Relaxed structures: P21/c MoO2(100) on Cmcm YSi(010)

3 cells of MoO2(100) on 5 of YSi(010), with [001] along [101]; the film is strained by +5.0% and −5.0% in the plane and +0.5% along its normal. The learned potential PET-MAD placed the film on the substrate, for up to three pairs of terminations. DFT then relaxed up to 6 Å on each side of the interface, with the rest of the substrate held and the rest of the film rigid, and the same atoms of each slab alone.

The interface (36 Mo, 72 O, 30 Si and 30 Y atoms), relaxed in r2SCAN+rVV10:
168
Lattice="3.8368 4.2762 0 -11.5105 8.5524 0 0 0 43.2" pbc="T T F"
Y -4.804 4.282 7.453
Y -0.968 4.282 7.453
Y 2.869 4.282 7.453
Y -8.641 8.559 7.453
Y -4.804 8.559 7.453
Si 0.952 2.142 8.055
Si -6.722 6.419 8.055
Si -2.885 6.419 8.055
Si 0.952 6.419 8.055
Si -6.722 10.695 8.055
Si -0.965 2.14 9.632
Si -4.801 6.416 9.632
Si -0.965 6.416 9.632
Si -8.638 10.692 9.632
Si -4.801 10.692 9.632
Y -2.881 4.276 10.34
Y 0.956 4.276 10.34
Y -10.554 8.552 10.34
Y -6.717 8.552 10.34
Y -2.881 8.552 10.34
Y -0.959 2.138 12.634
Y -8.633 6.414 12.634
Y -4.796 6.414 12.634
Y -0.959 6.414 12.634
Y -8.633 10.691 12.634
Si -2.878 4.276 13.314
Si 0.959 4.276 13.314
Si -10.551 8.552 13.314
Si -6.715 8.552 13.314
Si -2.878 8.552 13.314
Si -4.796 4.276 14.909
Si -0.959 4.276 14.909
Si 2.878 4.276 14.909
Si -8.633 8.552 14.909
Si -4.796 8.552 14.909
Y -2.878 2.138 15.589
Y 0.959 2.138 15.589
Y -6.715 6.414 15.589
Y -2.878 6.414 15.589
Y -6.715 10.691 15.589
Y -8.652 8.549 17.849
Y 2.812 4.225 17.916
Y -4.811 4.338 17.893
Y -0.919 4.277 17.926
Y -4.754 8.604 17.904
Si -2.884 2.164 18.49
Si -2.832 6.49 18.508
Si -6.731 10.692 18.5
Si 0.917 2.069 18.615
Si -6.716 6.507 18.596
Si -4.735 6.532 20.009
Si -8.71 6.554 20.049
Si -8.561 10.493 20.022
Si -1.106 1.972 20.062
Si -0.851 6.315 20.413
Y -2.904 4.316 20.634
Y -10.675 8.443 21.011
Y -6.669 8.52 21.072
Y -2.927 8.849 21.274
Y 0.909 3.732 21.363
O -2.203 6.392 21.678
O 1.051 1.599 22.362
O 2.853 3.897 22.365
O -6.577 6.631 22.431
O -4.958 9.018 22.409
O -2.713 3.765 22.638
Mo -0.819 7.51 22.799
Mo -1.15 5.096 23.037
Mo -8.525 6.702 23.015
Mo -0.937 1.495 23.142
Mo -8.553 10.578 23.107
Mo -4.732 7.184 23.247
O -8.252 8.67 23.376
O -4.525 5.306 23.495
O 0.979 5.455 23.55
O -2.833 7.888 23.534
O -6.627 11.028 23.506
O -0.349 3.332 23.605
O -0.318 0.384 24.667
O 1.923 2.284 24.735
O -5.797 7.821 24.727
O -4.154 10.163 24.734
O -4.164 3.261 24.825
O -1.96 5.192 24.863
Mo -7.8 7.782 25.219
Mo -3.861 8.356 25.243
Mo -7.676 11.369 25.245
Mo -0.089 2.243 25.277
Mo -3.936 5.122 25.325
Mo -0.055 5.713 25.302
O -9.656 7.79 25.94
O -1.965 2.152 25.997
O -5.818 4.962 26.014
O -7.295 9.585 25.998
O 0.448 4.006 26.116
O -3.432 6.808 26.252
O 0.737 1.546 27.032
O -6.979 7.243 27.028
O -3.127 4.399 27.055
O -0.723 6.234 27.147
O -4.579 9.05 27.111
O -8.389 11.923 27.111
Mo -2.671 2.683 27.865
Mo 1.265 3.321 27.869
Mo -6.508 5.533 27.865
Mo -2.571 6.171 27.869
Mo -10.345 8.384 27.865
Mo -6.408 9.022 27.869
O -0.766 3.19 28.429
O 1.448 5.169 28.416
O -4.603 6.041 28.429
O -2.389 8.02 28.416
O -8.44 8.892 28.429
O -6.226 10.871 28.416
O 1.712 2.386 29.538
O -3.74 2.931 29.525
O -2.125 5.237 29.538
O -7.577 5.782 29.525
O -5.962 8.087 29.538
O -11.414 8.633 29.525
Mo -1.842 3.446 30.078
Mo 1.903 4.235 30.082
Mo -5.679 6.296 30.078
Mo -1.934 7.086 30.082
Mo -9.516 9.147 30.078
Mo -5.77 9.937 30.082
O 0.056 4.154 30.835
O -3.78 7.005 30.835
O -7.617 9.856 30.835
O -1.438 1.743 30.945
O -5.275 4.594 30.945
O -9.112 7.445 30.945
O 2.808 3.621 31.813
O -1.029 6.472 31.813
O -4.865 9.323 31.813
O -2.56 4.081 31.96
O -6.396 6.932 31.96
O -10.233 9.783 31.96
Mo -0.544 1.099 32.67
Mo -4.381 3.95 32.67
Mo -0.704 4.772 32.68
Mo -8.218 6.801 32.67
Mo -4.541 7.623 32.68
Mo -8.378 10.474 32.68
O 1.268 5.189 33.219
O -2.569 8.04 33.219
O -6.405 10.891 33.219
O -0.445 2.96 33.26
O -4.281 5.811 33.26
O -8.118 8.661 33.26
O 0.026 0.189 34.376
O -3.811 3.04 34.376
O -1.715 5.118 34.367
O -7.647 5.891 34.376
O -5.552 7.969 34.367
O -9.389 10.82 34.367
Mo 0.308 5.438 34.83
Mo -3.528 8.289 34.83
Mo -7.365 11.14 34.83
Mo -0.023 2.073 34.898
Mo -3.86 4.924 34.898
Mo -7.697 7.775 34.898
O -1.741 1.78 35.538
O -5.577 4.631 35.538
O -9.414 7.482 35.538
O 0.282 3.829 35.757
O -3.555 6.68 35.757
O -7.392 9.531 35.757

The strained slab of P21/c MoO2(100) alone (36 Mo and 72 O atoms), relaxed in r2SCAN+rVV10:
108
Lattice="3.8368 4.2762 0 -11.5105 8.5524 0 0 0 26.88" pbc="T T F"
O 2.843 3.768 6.669
O -0.993 6.619 6.67
O -4.83 9.47 6.67
O 1.039 1.508 6.897
O -2.798 4.358 6.897
O -6.635 7.21 6.897
Mo -0.671 1.262 7.538
Mo -4.508 4.112 7.538
Mo -8.345 6.963 7.538
Mo -0.978 5.035 7.622
Mo -4.815 7.886 7.622
Mo -8.652 10.737 7.622
O -0.68 3.157 8.028
O -4.517 6.008 8.028
O -8.353 8.859 8.027
O 1.028 5.372 8.059
O -2.809 8.223 8.059
O -6.646 11.072 8.059
O -0.257 0.377 9.164
O 1.888 2.424 9.217
O -4.094 3.228 9.164
O -1.949 5.275 9.217
O -7.931 6.079 9.164
O -5.786 8.125 9.217
Mo -0.162 2.243 9.751
Mo -3.999 5.094 9.751
Mo 0.011 5.704 9.751
Mo -7.836 7.944 9.751
Mo -3.826 8.555 9.751
Mo -7.663 11.405 9.75
O -1.982 2.118 10.462
O -5.818 4.969 10.462
O -9.655 7.82 10.462
O 0.343 3.98 10.579
O -3.494 6.832 10.579
O -7.331 9.682 10.579
O 0.727 1.609 11.488
O -3.11 4.46 11.489
O -6.947 7.311 11.488
O 3.099 3.453 11.601
O -0.738 6.307 11.6
O -4.575 9.155 11.6
Mo -2.694 2.748 12.33
Mo 1.243 3.386 12.334
Mo -6.53 5.599 12.33
Mo -2.594 6.237 12.334
Mo -10.367 8.45 12.33
Mo -6.43 9.088 12.334
O -0.788 3.256 12.894
O 1.426 5.235 12.881
O -4.625 6.107 12.894
O -2.411 8.086 12.881
O -8.462 8.958 12.894
O -6.248 10.937 12.881
O 0.074 0.146 13.99
O 1.69 2.451 14.003
O -3.762 2.997 13.99
O -2.147 5.302 14.003
O -7.599 5.848 13.99
O -5.984 8.153 14.003
Mo -1.864 3.511 14.543
Mo 1.881 4.301 14.547
Mo -5.701 6.362 14.543
Mo -1.956 7.152 14.547
Mo -9.538 9.213 14.543
Mo -5.793 10.003 14.547
O 0.034 4.219 15.301
O -3.803 7.07 15.301
O -7.639 9.921 15.301
O -1.461 1.809 15.41
O -5.297 4.659 15.41
O -9.134 7.51 15.41
O 2.786 3.687 16.278
O -1.051 6.538 16.278
O -4.887 9.389 16.278
O -2.582 4.147 16.425
O -6.419 6.998 16.425
O -10.256 9.849 16.425
Mo -0.566 1.165 17.136
Mo -4.403 4.016 17.136
Mo -0.727 4.838 17.145
Mo -8.24 6.867 17.136
Mo -4.563 7.688 17.145
Mo -8.4 10.539 17.145
O -0.467 3.025 17.725
O 1.246 5.254 17.684
O -4.304 5.876 17.725
O -2.591 8.105 17.684
O -8.14 8.727 17.725
O -6.428 10.956 17.684
O 0.004 0.255 18.841
O -3.833 3.105 18.841
O -1.738 5.184 18.832
O -7.67 5.956 18.841
O -5.574 8.035 18.832
O -9.411 10.886 18.832
Mo 0.286 5.504 19.296
Mo -3.551 8.354 19.296
Mo -7.387 11.205 19.296
Mo -0.045 2.139 19.363
Mo -3.882 4.99 19.363
Mo -7.719 7.841 19.363
O -1.763 1.846 20.003
O -5.6 4.697 20.003
O -9.436 7.548 20.003
O 0.26 3.895 20.222
O -3.577 6.746 20.222
O -7.414 9.597 20.222
